Computed properties of ZrTe4 (P4/mcc)

ZrTe4 was derived from TiTe4 (P4/mcc; itself a constructed crystal) by replacing Ti by Zr.

How was it computed?
We optimised the atoms and lattice with plane-wave r2SCAN in VASP, keeping the symmetry. For comparison we relaxed it with PBEsol (VASP).

Computing times, on virtual CPUs of a shared AMD EPYC server
Method | k-points | One run
r2SCAN (VASP) | 5×5×5 | 4.6 min on 1 CPU
PBEsol (VASP) | 5×5×5 | 2.9 min on 1 CPU
HSE06 (VASP) | 6×6×6 | 32 min on 16 CPUs
One run is the wall time to compute the 10-atom cell from scratch, at fixed geometry with those k-points, plus any analysis of its bands, orbitals and charges, which differs between methods. HSE06 (VASP) takes its exact exchange from every second k-point along each axis.

The thermal expansion is from quasi-harmonic theory to first order, for the perfect crystal. Against 74 measured crystals, r2SCAN's mean coefficient was typically 10% off, and one time in ten 30% or more. PBEsol's was no worse, at 9% and 21%. The phonons were computed in supercells, with k-meshes of their own and a smearing of 0.3 eV. The learned potential's expansion is only a rough guide: typically 10% off PBEsol's, and at times a third or more. A metal's electrons add a small part, which the learned potential leaves out. The heat capacity is that of harmonic phonons and any free electrons at the static lattice, with the work of expansion. Against 65 measured crystals, the heat capacity in r2SCAN or PBEsol was typically 1.5% off, and one time in ten 5% or more.

Where are the atoms?
The crystal is tetragonal (P4/mcc). Its primitive cell in JSON:
{"lattice_angstrom": [[6.6391, 0.0, 0.0], [0.0, 6.6391, 0.0], [0.0, 0.0, 7.3912]], "species": ["Zr", "Zr", "Te", "Te", "Te", "Te", "Te", "Te", "Te", "Te"], "fractional": [[0.0, 0.0, 0.25], [0.0, 0.0, 0.75], [0.1368, 0.3302, 0.0], [0.8632, 0.6698, 0.0], [0.6698, 0.1368, 0.0], [0.3302, 0.8632, 0.0], [0.1368, 0.6698, 0.5], [0.8632, 0.3302, 0.5], [0.6698, 0.8632, 0.5], [0.3302, 0.1368, 0.5]]}

What is known of its stability?
At 0 K, r2SCAN finds no imaginary vibration at the zone centre.

What does the calculation predict?
Property | Method and value
Formation energy (eV/atom) | r2SCAN gives −0.659, PBEsol gives −0.589
Volume per atom (Å³) | r2SCAN gives 32.58, PBEsol gives 30.02
Mean linear thermal expansion coefficient at 300 K (10⁻⁶/K) | r2SCAN gives 12.5, PBEsol gives 12.5
Heat capacity at constant pressure at 300 K (J/(K·mol of atoms)) | r2SCAN gives 24.6, PBEsol gives 24.6

It has no band gap in r2SCAN, and the states at the Fermi level are mainly Zr d and Te p. It has none in HSE06 either. The machine-learned potential PET-OMAD-S disagrees on the mean linear thermal expansion coefficient at 300 K, giving 9.1 × 10⁻⁶/K.